Relaxed surfaces of KLaSb2Cu2S6 (Pmn21)

Miller indices refer to the conventional cell with roughly a = 8.2 Å, b = 8.2 Å, c = 8.3 Å. A slab's termination, or an adsorbate's site, needn't be the most stable one. Unless it was free, the lattice is the bulk crystal's, which may come from another functional.

A (110) slab with H2O added as an adsorbate (Cu8H2K4La4OS24Sb8), relaxed in r2SCAN+rVV10 with the first 24 atoms held:
51
Lattice="8.326 0 0 0 11.5696 0 0 0 27.013" pbc="T T F"
S 6.44 7.158 6.495
S 3.408 9.897 7.013
S 5.298 3.75 7.354
Sb 5.015 0.007 7.486
Sb 4.597 6.134 7.605
K 8.211 5.065 7.786
Cu 7.242 8.452 8.083
Cu 3.469 2.905 8.261
La 1.208 10.945 8.487
S 1.08 8.066 8.782
S 6.595 10.353 9.011
S 8.03 1.938 9.164
S 3.645 0.935 9.348
S 2.321 4.363 9.476
S 5.364 6.221 9.994
La 5.417 3.296 10.369
K 4.01 9.088 10.362
Cu 7.521 0.231 10.721
Sb 1.224 2.732 10.931
Sb 0.272 8.408 11.038
Cu 3.358 5.655 11.08
S 1.177 10.681 11.309
S 7.989 4.483 11.697
S 2.2 7.284 12.158
S 6.35 1.297 12.308
S 3.82 4.071 12.755
S 5.096 9.572 13.215
Sb 4.284 0.337 13.338
Cu 7.548 2.915 13.434
Sb 5.446 5.723 13.677
Cu 3.183 8.364 13.87
La 1.472 5.18 14.106
K 8.075 11.045 14.174
S 1.205 2.265 14.515
S 6.411 4.036 15.113
S 7.696 7.636 15.241
S 3.857 6.62 15.339
S 2.271 9.791 15.494
S 5.076 0.642 15.611
Cu 7.649 5.582 16.093
La 5.203 9.3 16.056
Cu 2.926 0.211 16.229
Sb 0.429 2.402 16.896
K 4.086 3.547 17.013
S 1.149 4.775 17.094
Sb 0.706 8.641 17.067
S 7.477 10.411 17.431
S 2.259 1.341 18.035
O 4.315 10.016 18.394
H 3.611 10.691 18.395
H 5.065 10.408 18.865

A (110) slab with H2O added as an adsorbate (Cu8H2K4La4OS24Sb8), relaxed in r2SCAN+rVV10 with the first 24 atoms held:
51
Lattice="8.326 0 0 0 11.5696 0 0 0 27.013" pbc="T T F"
S 6.44 7.158 6.495
S 3.408 9.897 7.013
S 5.298 3.75 7.354
Sb 5.015 0.007 7.486
Sb 4.597 6.134 7.605
K 8.211 5.065 7.786
Cu 7.242 8.452 8.083
Cu 3.469 2.905 8.261
La 1.208 10.945 8.487
S 1.08 8.066 8.782
S 6.595 10.353 9.011
S 8.03 1.938 9.164
S 3.645 0.935 9.348
S 2.321 4.363 9.476
S 5.364 6.221 9.994
La 5.417 3.296 10.369
K 4.01 9.088 10.362
Cu 7.521 0.231 10.721
Sb 1.224 2.732 10.931
Sb 0.272 8.408 11.038
Cu 3.358 5.655 11.08
S 1.177 10.681 11.309
S 7.989 4.483 11.697
S 2.2 7.284 12.158
S 6.351 1.288 12.322
S 3.825 4.058 12.747
S 5.116 9.552 13.202
Sb 4.301 0.312 13.367
Cu 7.56 2.909 13.432
Sb 5.456 5.711 13.647
Cu 3.186 8.373 13.871
La 1.468 5.181 14.1
K 8.121 11.063 14.19
S 1.215 2.287 14.523
S 6.433 4.052 15.105
S 7.727 7.644 15.194
S 3.861 6.598 15.305
S 2.309 9.787 15.525
S 5.097 0.593 15.651
La 5.267 9.261 16.041
Cu 7.659 5.604 16.088
Cu 2.993 0.134 16.394
Sb 0.436 2.437 16.906
K 4.083 3.461 16.93
Sb 0.709 8.635 17.047
S 1.168 4.822 17.094
S 7.484 10.387 17.443
H 3.597 7.455 17.941
S 2.221 1.362 18.064
O 4.274 8.111 18.162
H 4.003 8.522 18.99

A (110) slab with H2O added as an adsorbate (Cu8H2K4La4OS24Sb8), relaxed in HSE06+D4 with the first 24 atoms held:
51
Lattice="8.326 0 0 0 11.5696 0 0 0 27.013" pbc="T T F"
S 6.44 7.158 6.495
S 3.408 9.897 7.013
S 5.298 3.75 7.354
Sb 5.015 0.007 7.486
Sb 4.597 6.134 7.605
K 8.211 5.065 7.786
Cu 7.242 8.452 8.083
Cu 3.469 2.905 8.261
La 1.208 10.945 8.487
S 1.08 8.066 8.782
S 6.595 10.353 9.011
S 8.03 1.938 9.164
S 3.645 0.935 9.348
S 2.321 4.363 9.476
S 5.364 6.221 9.994
La 5.417 3.296 10.369
K 4.01 9.088 10.362
Cu 7.521 0.231 10.721
Sb 1.224 2.732 10.931
Sb 0.272 8.408 11.038
Cu 3.358 5.655 11.08
S 1.177 10.681 11.309
S 7.989 4.483 11.697
S 2.2 7.284 12.158
S 6.327 1.322 12.295
S 3.84 4.048 12.757
S 5.148 9.612 13.158
Sb 4.301 0.344 13.307
Cu 7.525 2.931 13.463
Sb 5.459 5.702 13.651
Cu 3.196 8.429 13.812
La 1.509 5.176 14.074
K 8.106 11.093 14.145
S 1.237 2.291 14.485
S 6.381 4.055 15.135
S 7.722 7.662 15.11
S 3.886 6.64 15.283
S 2.293 9.827 15.455
S 5.092 0.625 15.565
La 5.23 9.302 15.975
Cu 7.638 5.634 16.069
Cu 2.915 0.274 16.233
Sb 0.453 2.473 16.832
Sb 0.73 8.624 16.94
S 1.2 4.823 17.004
K 4.128 3.565 17.086
S 7.5 10.373 17.348
S 2.228 1.409 18.031
O 4.389 10.002 18.33
H 3.694 10.677 18.355
H 5.16 10.378 18.772
